Relaxed structures: Fm-3m CsF(110) on Pnma SnSe(100)

3 cells of CsF(110) on 4 of SnSe(100), with [1-10] along [010]; the film is strained by +3.2% and −2.3% in the plane and +0.7% along its normal. The learned potential PET-MAD placed the film on the substrate, for up to three pairs of terminations. DFT then relaxed up to 6 Å on each side of the interface, with the rest of the substrate held and the rest of the film rigid, and the same atoms of each slab alone.

The interface (27 Cs, 27 F, 32 Se and 32 Sn atoms), relaxed in r2SCAN+rVV10:
118
Lattice="4.1122 0 0 0 18.4323 0 0 0 53.76" pbc="T T F"
Sn 3.068 4.126 6.609
Sn 3.068 8.734 6.609
Sn 3.068 13.342 6.609
Sn 3.068 17.95 6.609
Se 1.012 2.27 6.914
Se 1.012 6.878 6.914
Se 1.012 11.486 6.914
Se 1.012 16.095 6.914
Se 3.067 4.575 9.311
Se 3.067 9.184 9.311
Se 3.067 13.792 9.311
Se 3.067 18.4 9.311
Sn 1.01 1.81 9.613
Sn 1.01 6.418 9.613
Sn 1.01 11.026 9.613
Sn 1.01 15.634 9.613
Sn 3.084 2.869 12.373
Sn 3.084 7.477 12.373
Sn 3.084 12.085 12.373
Sn 3.084 16.693 12.373
Se 1.028 0.089 12.708
Se 1.028 4.697 12.708
Se 1.028 9.305 12.708
Se 1.028 13.913 12.708
Se 3.084 2.393 15.098
Se 3.084 7.001 15.098
Se 3.084 11.609 15.098
Se 3.084 16.217 15.098
Sn 1.028 0.565 15.433
Sn 1.028 5.173 15.433
Sn 1.028 9.781 15.433
Sn 1.028 14.389 15.433
Sn 3.084 4.043 18.116
Sn 3.084 8.651 18.116
Sn 3.084 13.259 18.116
Sn 3.084 17.868 18.116
Se 1.028 2.216 18.451
Se 1.028 6.824 18.451
Se 1.028 11.432 18.451
Se 1.028 16.04 18.451
Se 3.084 4.519 20.841
Se 3.084 9.128 20.841
Se 3.084 13.736 20.841
Se 3.084 18.344 20.841
Sn 1.028 1.739 21.176
Sn 1.028 6.347 21.176
Sn 1.028 10.956 21.176
Sn 1.028 15.563 21.176
Sn 3.098 7.413 23.848
Sn 3.101 12.253 23.8
Sn 3.099 2.733 24.002
Se 1.043 9.262 24.104
Se 1.045 14.017 24.146
Sn 3.103 16.584 24.066
Se 1.044 4.62 24.243
Se 1.047 0.038 24.397
Se 3.103 7.03 26.587
Se 3.106 11.582 26.568
Se 3.103 2.375 26.727
Sn 1.052 9.767 26.716
Se 3.106 16.154 26.773
Sn 1.048 5.209 26.854
Sn 1.048 0.526 27.067
Sn 1.054 14.313 27.248
F 1.069 14.828 29.372
Cs 3.125 4.075 30.12
Cs 3.142 9.664 30.051
Cs 3.128 16.85 30.213
F 3.133 1.233 30.398
F 3.128 6.982 30.483
F 1.087 10.425 32.008
Cs 1.081 13.512 32.104
Cs 1.076 1.158 32.314
F 1.074 4.132 32.268
F 1.079 16.427 32.336
Cs 1.073 7.063 32.371
F 3.138 13.419 34.197
Cs 3.143 10.354 34.278
Cs 3.134 4.176 34.388
Cs 3.138 16.559 34.392
F 3.135 1.165 34.469
F 3.134 7.364 34.459
Cs 1.081 1.161 36.488
F 1.081 4.233 36.488
Cs 1.081 7.305 36.488
F 1.081 10.377 36.488
Cs 1.081 13.449 36.488
F 1.081 16.521 36.488
F 3.137 1.161 38.606
Cs 3.137 4.233 38.606
F 3.137 7.305 38.606
Cs 3.137 10.377 38.606
F 3.137 13.449 38.606
Cs 3.137 16.521 38.606
Cs 1.081 1.161 40.724
F 1.081 4.233 40.724
Cs 1.081 7.305 40.724
F 1.081 10.377 40.724
Cs 1.081 13.449 40.724
F 1.081 16.521 40.724
F 3.139 1.158 42.813
F 3.139 7.302 42.813
F 3.139 13.446 42.813
Cs 3.125 4.232 42.873
Cs 3.125 10.377 42.873
Cs 3.125 16.521 42.873
Cs 1.093 1.169 44.98
Cs 1.093 7.313 44.98
Cs 1.093 13.457 44.98
F 1.076 4.236 45.122
F 1.076 10.38 45.122
F 1.076 16.524 45.122
F 3.149 1.153 46.918
F 3.149 7.297 46.918
F 3.149 13.441 46.918
Cs 3.137 4.234 47.099
Cs 3.137 10.379 47.099
Cs 3.137 16.523 47.099

The strained slab of Fm-3m CsF(110) alone (27 Cs and 27 F atoms), relaxed in r2SCAN+rVV10:
54
Lattice="4.1122 0 0 0 18.4323 0 0 0 30.24" pbc="T T F"
Cs 3.144 4.258 6.681
Cs 3.143 10.393 6.68
Cs 3.147 16.544 6.679
F 3.148 1.133 6.811
F 3.153 7.281 6.812
F 3.146 13.421 6.809
F 1.089 4.246 8.638
F 1.087 10.387 8.638
F 1.091 16.533 8.637
Cs 1.092 1.176 8.747
Cs 1.089 13.464 8.745
Cs 1.097 7.321 8.751
F 3.147 1.171 10.93
Cs 3.147 4.243 10.883
F 3.149 7.315 10.93
Cs 3.147 10.392 10.883
F 3.146 13.459 10.93
Cs 3.149 16.532 10.882
Cs 1.091 1.171 13.01
F 1.091 4.243 13.01
Cs 1.091 7.315 13.01
F 1.091 10.387 13.01
Cs 1.091 13.459 13.01
F 1.091 16.532 13.01
F 3.147 1.171 15.128
Cs 3.147 4.243 15.128
F 3.147 7.315 15.128
Cs 3.147 10.387 15.128
F 3.147 13.459 15.128
Cs 3.147 16.532 15.128
Cs 1.091 1.171 17.246
F 1.091 4.243 17.246
Cs 1.091 7.315 17.246
F 1.091 10.387 17.246
Cs 1.091 13.459 17.246
F 1.091 16.532 17.246
F 3.149 1.169 19.334
F 3.149 7.313 19.334
F 3.149 13.457 19.334
Cs 3.134 4.243 19.394
Cs 3.134 10.387 19.394
Cs 3.134 16.531 19.394
Cs 1.103 1.179 21.501
Cs 1.103 7.323 21.501
Cs 1.103 13.467 21.501
F 1.086 4.246 21.643
F 1.086 10.39 21.643
F 1.086 16.534 21.643
F 3.158 1.164 23.44
F 3.158 7.308 23.44
F 3.158 13.452 23.44
Cs 3.146 4.245 23.621
Cs 3.146 10.389 23.621
Cs 3.146 16.533 23.621
